Relaxed crystal structures

PbMgB2O5 (P-1), relaxed in r2SCAN:
{"group": "P-1", "cell": {"a": 3.352, "b": 6.192, "c": 10.291, "alpha": 103.36, "beta": 90.24, "gamma": 89.77}, "sites": [["Pb", "2i", 0.7877, 0.2298, 0.3731], ["Mg", "2i", 0.2327, 0.3623, 0.085], ["B", "2i", 0.6307, 0.6574, 0.3131], ["B", "2i", 0.303, 0.8734, 0.1548], ["O", "2i", 0.2535, 0.694, 0.0506], ["O", "2i", 0.2324, 0.0881, 0.1581], ["O", "2i", 0.7203, 0.4731, 0.2167], ["O", "2i", 0.4375, 0.8388, 0.2813], ["O", "2i", 0.7104, 0.6615, 0.4433]]}

PbScO(BO3) (P21/m), relaxed in r2SCAN:
{"group": "P2_1/m", "cell": {"a": 5.712, "b": 3.445, "c": 9.542, "beta": 105.97}, "sites": [["Pb", "2e", 0.2033, 0.75, 0.3649], ["Sc", "2e", 0.2472, 0.25, 0.04], ["B", "2e", 0.6799, 0.25, 0.2378], ["O", "2e", 0.0945, 0.75, 0.1132], ["O", "2e", 0.6557, 0.25, 0.0878], ["O", "2e", 0.4594, 0.25, 0.2693], ["O", "2e", 0.9, 0.25, 0.3396]]}

PbGaO(BO3) (P21/m), relaxed in r2SCAN:
{"group": "P2_1/m", "cell": {"a": 6.318, "b": 3.195, "c": 9.199, "beta": 113.29}, "sites": [["Pb", "2e", 0.189, 0.75, 0.3841], ["Ga", "2e", 0.2197, 0.25, 0.0402], ["B", "2e", 0.6929, 0.25, 0.2115], ["O", "2e", 0.0912, 0.75, 0.1238], ["O", "2e", 0.7005, 0.25, 0.0639], ["O", "2e", 0.4913, 0.25, 0.2301], ["O", "2e", 0.9023, 0.25, 0.3467]]}

PbSc2O4 (Cmcm), relaxed in PBEsol:
{"group": "Cmcm", "cell": {"a": 3.187, "b": 10.453, "c": 10.728}, "sites": [["Pb", "4c", 0, 0.3951, 0.25], ["Sc", "8f", 0, 0.1366, 0.0687], ["O", "4c", 0, 0.0663, 0.25], ["O", "4b", 0, 0.5, 0], ["O", "8f", 0, 0.2418, 0.5998]]}

PbLu2O4 (Cmcm), relaxed in r2SCAN:
{"group": "Cmcm", "cell": {"a": 3.328, "b": 10.921, "c": 11.159}, "sites": [["Pb", "4c", 0, 0.3929, 0.25], ["Lu", "8f", 0, 0.1348, 0.0704], ["O", "4c", 0, 0.0514, 0.25], ["O", "4b", 0, 0.5, 0], ["O", "8f", 0, 0.2404, 0.602]]}

CaPbLu2O5 (Cmcm), relaxed in PBEsol:
{"group": "Cmcm", "cell": {"a": 3.293, "b": 11.156, "c": 13.903}, "sites": [["Pb", "4c", 0, 0.5183, 0.25], ["Ca", "4a", 0, 0, 0], ["Lu", "8f", 0, 0.2656, 0.1104], ["O", "4c", 0, 0.179, 0.25], ["O", "8f", 0, 0.3526, 0.5463], ["O", "8f", 0, 0.1109, 0.6359]]}

CaPbLu2O5 (Cmcm), relaxed in r2SCAN:
{"group": "Cmcm", "cell": {"a": 3.31, "b": 11.21, "c": 13.978}, "sites": [["Pb", "4c", 0, 0.5194, 0.25], ["Ca", "4a", 0, 0, 0], ["Lu", "8f", 0, 0.2659, 0.1104], ["O", "4c", 0, 0.1788, 0.25], ["O", "8f", 0, 0.3523, 0.5464], ["O", "8f", 0, 0.111, 0.6357]]}

PbMgSc2O5 (Cmcm), relaxed in PBEsol:
{"group": "Cmcm", "cell": {"a": 3.136, "b": 10.369, "c": 13.386}, "sites": [["Pb", "4c", 0, 0.5245, 0.25], ["Mg", "4a", 0, 0, 0], ["Sc", "8f", 0, 0.2694, 0.1061], ["O", "4c", 0, 0.2027, 0.25], ["O", "8f", 0, 0.3578, 0.5492], ["O", "8f", 0, 0.1037, 0.6258]]}

PbMgSc2O5 (Cmcm), relaxed in r2SCAN:
{"group": "Cmcm", "cell": {"a": 3.151, "b": 10.398, "c": 13.447}, "sites": [["Pb", "4c", 0, 0.5263, 0.25], ["Mg", "4a", 0, 0, 0], ["Sc", "8f", 0, 0.2704, 0.1059], ["O", "4c", 0, 0.2025, 0.25], ["O", "8f", 0, 0.3579, 0.5492], ["O", "8f", 0, 0.1031, 0.6249]]}

CaPbLu2O5 (P21/m), relaxed in r2SCAN:
{"group": "P2_1/m", "cell": {"a": 3.327, "b": 14.043, "c": 5.795, "beta": 104.64}, "sites": [["Ca", "2a", 0, 0, 0], ["Pb", "2e", 0.3561, 0.25, 0.9719], ["Lu", "4f", 0.2624, 0.6103, 0.5286], ["O", "2e", 0.8116, 0.25, 0.6382], ["O", "4f", 0.129, 0.135, 0.2234], ["O", "4f", 0.3446, 0.0455, 0.7031]]}
